Relaxed structures: Pm-3m BaZrO3(110) on Imma Zn2SnO4(010) [spinel (110)]

2 cells of BaZrO3(110) on 1 of Zn2SnO4(010), with [1-10] along [100]; the film is strained by +3.2% and +0.9% in the plane and −1.1% along its normal. The learned potential PET-MAD placed the film on the substrate, for up to three pairs of terminations. DFT then relaxed up to 6 Å on each side of the interface, with the rest of the substrate held and the rest of the film rigid, and the same atoms of each slab alone.

The interface (14 Ba, 106 O, 16 Sn, 32 Zn and 14 Zr atoms), relaxed in r2SCAN+rVV10:
182
Lattice="5.9844 0 0 0 8.6596 0 0 0 60.48" pbc="T T F"
O 1.538 4.571 7.904
O 4.448 4.571 7.902
O 1.453 8.418 7.902
O 4.529 8.416 7.904
Zn 1.496 6.496 8.141
Zn 4.489 6.494 8.139
Zn 2.992 0.754 8.333
Zn 0.001 3.574 8.334
Sn 0 0.033 9.294
Sn 2.994 4.294 9.294
O 5.983 2.065 9.479
O 2.991 2.263 9.48
O 2.993 6.356 9.452
O 0.001 6.633 9.453
O 1.391 0.06 10.941
O 4.593 0.06 10.94
O 1.601 4.268 10.94
O 4.385 4.269 10.941
Zn 1.496 2.165 10.994
Zn 4.488 2.165 10.994
Zn 0 5.482 11.028
Zn 2.993 7.506 11.027
O 5.983 2.042 12.42
O 2.991 2.287 12.421
Sn 0 0 12.5
Sn 2.992 4.33 12.5
O 2.992 6.368 12.605
O 0 6.622 12.605
Zn 2.992 1.222 14.059
Zn 0 3.108 14.059
O 1.593 4.335 14.059
O 4.391 4.335 14.059
Zn 1.496 6.495 14.059
Zn 4.488 6.495 14.059
O 1.399 8.654 14.059
O 4.585 8.654 14.059
O 2.992 6.368 15.512
O 0 6.622 15.512
Sn 0 0 15.618
Sn 2.992 4.33 15.618
O 0 2.038 15.723
O 2.992 2.292 15.723
O 1.399 0.006 17.177
O 4.585 0.006 17.177
Zn 1.496 2.165 17.177
Zn 4.488 2.165 17.177
O 1.593 4.324 17.177
O 4.391 4.324 17.177
Zn 0 5.552 17.177
Zn 2.992 7.438 17.177
O 0 2.038 18.63
O 2.992 2.292 18.63
Sn 0 0 18.736
Sn 2.992 4.33 18.736
O 2.992 6.368 18.841
O 0 6.622 18.841
Zn 2.992 1.222 20.295
Zn 0 3.108 20.295
O 1.593 4.335 20.295
O 4.391 4.335 20.295
Zn 1.496 6.495 20.295
Zn 4.488 6.495 20.295
O 1.399 8.654 20.295
O 4.585 8.654 20.295
O 2.992 6.368 21.748
O 0 6.622 21.748
Sn 0 0 21.854
Sn 2.992 4.33 21.854
O 0 2.038 21.959
O 2.992 2.292 21.959
O 1.399 0.006 23.413
O 4.585 0.006 23.413
Zn 1.496 2.165 23.413
Zn 4.488 2.165 23.413
O 1.593 4.324 23.413
O 4.391 4.324 23.413
Zn 0 5.552 23.413
Zn 2.992 7.438 23.413
O 0 2.038 24.866
O 2.992 2.292 24.866
Sn 0 0 24.972
Sn 2.992 4.33 24.972
O 2.992 6.368 25.077
O 0 6.622 25.077
O 1.403 0.021 26.518
O 4.55 0.009 26.482
Zn 5.981 3.17 26.474
O 1.609 4.333 26.526
Zn 1.498 6.488 26.512
Zn 4.452 6.488 26.516
Zn 2.987 1.266 26.573
O 4.35 4.33 26.585
O 5.952 6.655 27.876
Sn 5.941 0.035 28.013
O 2.961 6.367 28.007
O 5.959 2.063 28.101
Sn 2.954 4.336 28.193
O 3.018 2.264 28.35
Zn 0.089 5.417 29.352
O 4.477 0.042 29.5
O 1.502 4.207 29.537
Zn 1.358 2.258 29.604
Zn 4.609 2.305 29.629
Zn 2.9 7.483 29.608
O 1.298 8.599 29.596
O 4.356 4.362 29.763
O 5.978 1.782 31
O 5.79 6.383 31.039
Sn 5.792 8.395 31.014
O 3.09 7.077 31.523
Sn 4.068 5.322 31.649
O 2.636 4.118 32.461
O 5.356 4.103 32.65
O 5.798 8.36 32.968
Ba 0.91 2.05 33.52
Ba 1.036 5.939 33.674
O 3.734 1.596 33.942
Zr 3.906 3.624 34.042
O 4.009 6.061 33.958
Zr 3.999 8.111 34.066
O 2.251 8.081 35.195
O 2.365 3.899 35.368
O 5.384 3.67 35.457
O 5.157 8.174 35.627
Zr 0.934 8.153 36.832
O 0.978 1.625 36.913
Zr 0.927 3.811 36.865
Ba 3.942 5.942 36.88
O 0.881 5.973 36.881
Ba 3.926 1.627 36.95
O 2.423 3.802 38.324
O 5.415 3.802 38.324
O 2.423 8.132 38.324
O 5.415 8.132 38.324
Ba 0.926 1.637 39.791
O 3.919 1.637 39.791
Zr 3.919 3.802 39.791
Ba 0.926 5.967 39.791
O 3.919 5.967 39.791
Zr 3.919 8.132 39.791
O 2.423 3.802 41.259
O 5.415 3.802 41.259
O 2.423 8.132 41.259
O 5.415 8.132 41.259
O 0.926 1.637 42.726
Ba 3.919 1.637 42.726
Zr 0.926 3.802 42.726
O 0.926 5.967 42.726
Ba 3.919 5.967 42.726
Zr 0.926 8.132 42.726
O 2.423 3.802 44.193
O 5.415 3.802 44.193
O 2.423 8.132 44.193
O 5.415 8.132 44.193
Ba 0.926 1.637 45.661
O 3.919 1.637 45.661
Zr 3.919 3.802 45.661
Ba 0.926 5.967 45.661
O 3.919 5.967 45.661
Zr 3.919 8.132 45.661
O 2.423 3.802 47.128
O 5.415 3.802 47.128
O 2.423 8.132 47.128
O 5.415 8.132 47.128
O 0.916 1.638 48.608
Ba 3.931 1.639 48.552
Zr 0.955 3.805 48.613
O 0.916 5.968 48.608
Ba 3.931 5.969 48.552
Zr 0.955 8.135 48.613
O 5.173 3.801 49.82
O 5.173 8.131 49.82
O 2.185 3.802 50.265
O 2.185 8.132 50.265
O 3.793 1.637 51.52
Zr 4.115 3.806 51.462
O 3.793 5.967 51.52
Zr 4.115 8.136 51.462
Ba 0.924 1.641 51.593
Ba 0.924 5.971 51.593
O 5.694 3.802 52.55
O 5.694 8.132 52.55

The strained slab of Pm-3m BaZrO3(110) alone (14 Ba, 42 O and 14 Zr atoms), relaxed in r2SCAN+rVV10:
70
Lattice="5.9844 0 0 0 8.6596 0 0 0 33.6" pbc="T T F"
O 5.66 3.818 6.979
O 5.661 8.148 6.979
Ba 0.906 1.654 7.929
Ba 0.906 5.984 7.93
O 3.778 1.653 8.031
O 3.779 5.983 8.031
Zr 4.092 3.818 8.075
Zr 4.092 8.148 8.075
O 2.161 3.818 9.259
O 2.161 8.147 9.259
O 5.157 3.817 9.711
O 5.157 8.148 9.711
O 0.905 1.653 10.922
Zr 0.939 3.819 10.916
O 0.904 5.983 10.923
Zr 0.939 8.149 10.916
Ba 3.917 1.653 10.977
Ba 3.917 5.983 10.978
O 2.408 3.817 12.398
O 5.4 3.817 12.398
O 2.408 8.147 12.398
O 5.4 8.147 12.398
Ba 0.912 1.653 13.866
O 3.904 1.653 13.866
Zr 3.904 3.817 13.866
Ba 0.912 5.982 13.866
O 3.904 5.982 13.866
Zr 3.904 8.147 13.866
O 2.408 3.817 15.333
O 5.4 3.817 15.333
O 2.408 8.147 15.333
O 5.4 8.147 15.333
O 0.912 1.653 16.8
Ba 3.904 1.653 16.8
Zr 0.912 3.817 16.8
O 0.912 5.982 16.8
Ba 3.904 5.982 16.8
Zr 0.912 8.147 16.8
O 2.408 3.817 18.267
O 5.4 3.817 18.267
O 2.408 8.147 18.267
O 5.4 8.147 18.267
Ba 0.912 1.653 19.735
O 3.904 1.653 19.735
Zr 3.904 3.817 19.735
Ba 0.912 5.982 19.735
O 3.904 5.982 19.735
Zr 3.904 8.147 19.735
O 2.408 3.817 21.202
O 5.4 3.817 21.202
O 2.408 8.147 21.202
O 5.4 8.147 21.202
Ba 3.916 1.654 22.626
Ba 3.916 5.984 22.626
O 0.902 1.653 22.682
Zr 0.94 3.821 22.687
O 0.902 5.983 22.682
Zr 0.94 8.151 22.687
O 5.158 3.817 23.894
O 5.158 8.146 23.894
O 2.17 3.817 24.339
O 2.17 8.147 24.339
Zr 4.101 3.821 25.537
Zr 4.101 8.151 25.537
O 3.778 1.653 25.594
O 3.778 5.983 25.594
Ba 0.909 1.657 25.667
Ba 0.909 5.987 25.667
O 5.68 3.817 26.624
O 5.68 8.147 26.624

The interface (14 Ba, 106 O, 16 Sn, 32 Zn and 14 Zr atoms), relaxed in r2SCAN+rVV10:
182
Lattice="5.9844 0 0 0 8.6596 0 0 0 60.48" pbc="T T F"
O 0.005 2.157 7.828
O 2.995 2.173 7.824
O 2.994 6.004 7.918
O 0.005 6.984 7.921
Sn 0.003 0.271 8.066
Sn 2.993 4.059 8.064
Zn 1.502 6.497 9.304
Zn 4.493 6.492 9.303
O 1.439 0.024 9.542
O 4.549 0.022 9.539
O 1.557 4.306 9.54
O 4.429 4.306 9.54
Zn 2.995 1.258 9.557
Zn 0.001 3.07 9.56
O 2.991 6.412 10.857
O 5.983 6.577 10.857
Sn 2.993 4.396 11.081
Sn 0 8.593 11.08
O 0 1.984 11.195
O 2.993 2.345 11.192
Zn 1.499 2.163 12.61
Zn 4.491 2.166 12.611
O 1.59 4.351 12.621
O 4.395 4.352 12.621
Zn 0.001 5.582 12.58
Zn 2.993 7.408 12.581
O 1.402 8.638 12.621
O 4.583 8.639 12.62
O 0 2.038 14.063
O 2.992 2.292 14.063
Sn 0 0 14.169
Sn 2.992 4.33 14.169
O 2.992 6.368 14.274
O 0 6.622 14.274
Zn 2.992 1.222 15.728
Zn 0 3.108 15.728
O 1.593 4.335 15.728
O 4.391 4.335 15.728
Zn 1.496 6.495 15.728
Zn 4.488 6.495 15.728
O 1.399 8.654 15.728
O 4.585 8.654 15.728
O 2.992 6.368 17.181
O 0 6.622 17.181
Sn 0 0 17.287
Sn 2.992 4.33 17.287
O 0 2.038 17.392
O 2.992 2.292 17.392
O 1.399 0.006 18.846
O 4.585 0.006 18.846
Zn 1.496 2.165 18.846
Zn 4.488 2.165 18.846
O 1.593 4.324 18.846
O 4.391 4.324 18.846
Zn 0 5.552 18.846
Zn 2.992 7.438 18.846
O 0 2.038 20.299
O 2.992 2.292 20.299
Sn 0 0 20.405
Sn 2.992 4.33 20.405
O 2.992 6.368 20.51
O 0 6.622 20.51
Zn 2.992 1.222 21.964
Zn 0 3.108 21.964
O 1.593 4.335 21.964
O 4.391 4.335 21.964
Zn 1.496 6.495 21.964
Zn 4.488 6.495 21.964
O 1.399 8.654 21.964
O 4.585 8.654 21.964
O 2.992 6.368 23.417
O 0 6.622 23.417
Sn 0 0 23.523
Sn 2.992 4.33 23.523
O 0 2.038 23.628
O 2.992 2.292 23.628
O 1.399 0.006 25.082
O 4.585 0.006 25.082
Zn 1.496 2.165 25.082
Zn 4.488 2.165 25.082
O 1.593 4.324 25.082
O 4.391 4.324 25.082
Zn 0 5.552 25.082
Zn 2.992 7.438 25.082
O 0.001 2.038 26.515
O 2.992 2.297 26.525
Sn 2.995 4.33 26.647
Sn 0.001 0.009 26.654
O 2.998 6.365 26.722
O 0.007 6.628 26.724
Zn 2.998 1.218 28.149
Zn 0.013 3.181 28.109
Zn 1.488 6.477 28.143
Zn 4.514 6.472 28.137
O 1.617 4.364 28.209
O 4.384 4.354 28.198
O 1.41 8.625 28.207
O 4.591 8.631 28.216
O 3.003 6.376 29.583
O 0.001 6.623 29.63
O 0.038 2.032 29.692
O 2.993 2.288 29.815
Sn 3.006 4.354 29.842
Sn 0.026 8.636 29.834
Zn 3.08 7.957 30.564
Zn 1.411 2.222 31.104
Zn 4.615 2.249 31.058
Zn 5.982 5.373 31.118
O 1.529 0.159 31.217
O 4.55 0.242 31.233
O 1.58 4.209 31.272
O 4.43 4.197 31.264
O 0.173 2.141 32.798
O 0.192 6.305 32.862
Ba 1.513 8.505 33.785
Ba 1.671 4.225 33.899
Zr 4.785 2.024 34.215
Zr 4.775 6.334 34.221
O 4.7 8.534 34.318
O 4.59 4.203 34.366
O 2.884 2.002 35.186
O 2.852 6.407 35.177
O 0.024 2.042 35.729
O 5.983 6.355 35.752
Zr 1.779 2.029 36.938
Zr 1.771 6.376 36.942
O 1.781 4.198 36.986
O 1.755 8.529 37.019
Ba 4.787 8.526 37.043
Ba 4.8 4.193 37.062
O 0.27 2.034 38.423
O 3.262 2.034 38.423
O 0.27 6.364 38.423
O 3.262 6.364 38.423
Zr 4.758 2.034 39.891
Ba 1.766 4.199 39.891
O 4.758 4.199 39.891
Zr 4.758 6.364 39.891
Ba 1.766 8.529 39.891
O 4.758 8.529 39.891
O 0.27 2.034 41.358
O 3.262 2.034 41.358
O 0.27 6.364 41.358
O 3.262 6.364 41.358
Zr 1.766 2.034 42.825
O 1.766 4.199 42.825
Ba 4.758 4.199 42.825
Zr 1.766 6.364 42.825
O 1.766 8.529 42.825
Ba 4.758 8.529 42.825
O 0.27 2.034 44.293
O 3.262 2.034 44.293
O 0.27 6.364 44.293
O 3.262 6.364 44.293
Zr 4.758 2.034 45.76
Ba 1.766 4.199 45.76
O 4.758 4.199 45.76
Zr 4.758 6.364 45.76
Ba 1.766 8.529 45.76
O 4.758 8.529 45.76
O 0.27 2.034 47.227
O 3.262 2.034 47.227
O 0.27 6.364 47.227
O 3.262 6.364 47.227
Zr 1.795 2.038 48.712
O 1.756 4.2 48.707
Ba 4.771 4.201 48.651
Zr 1.795 6.367 48.712
O 1.756 8.53 48.707
Ba 4.771 8.531 48.651
O 0.029 2.033 49.919
O 0.029 6.363 49.919
O 3.025 2.034 50.364
O 3.025 6.364 50.364
Zr 4.955 2.038 51.562
O 4.633 4.199 51.619
Zr 4.955 6.368 51.562
O 4.633 8.529 51.619
Ba 1.763 4.203 51.692
Ba 1.763 8.533 51.692
O 0.55 2.034 52.649
O 0.55 6.364 52.649
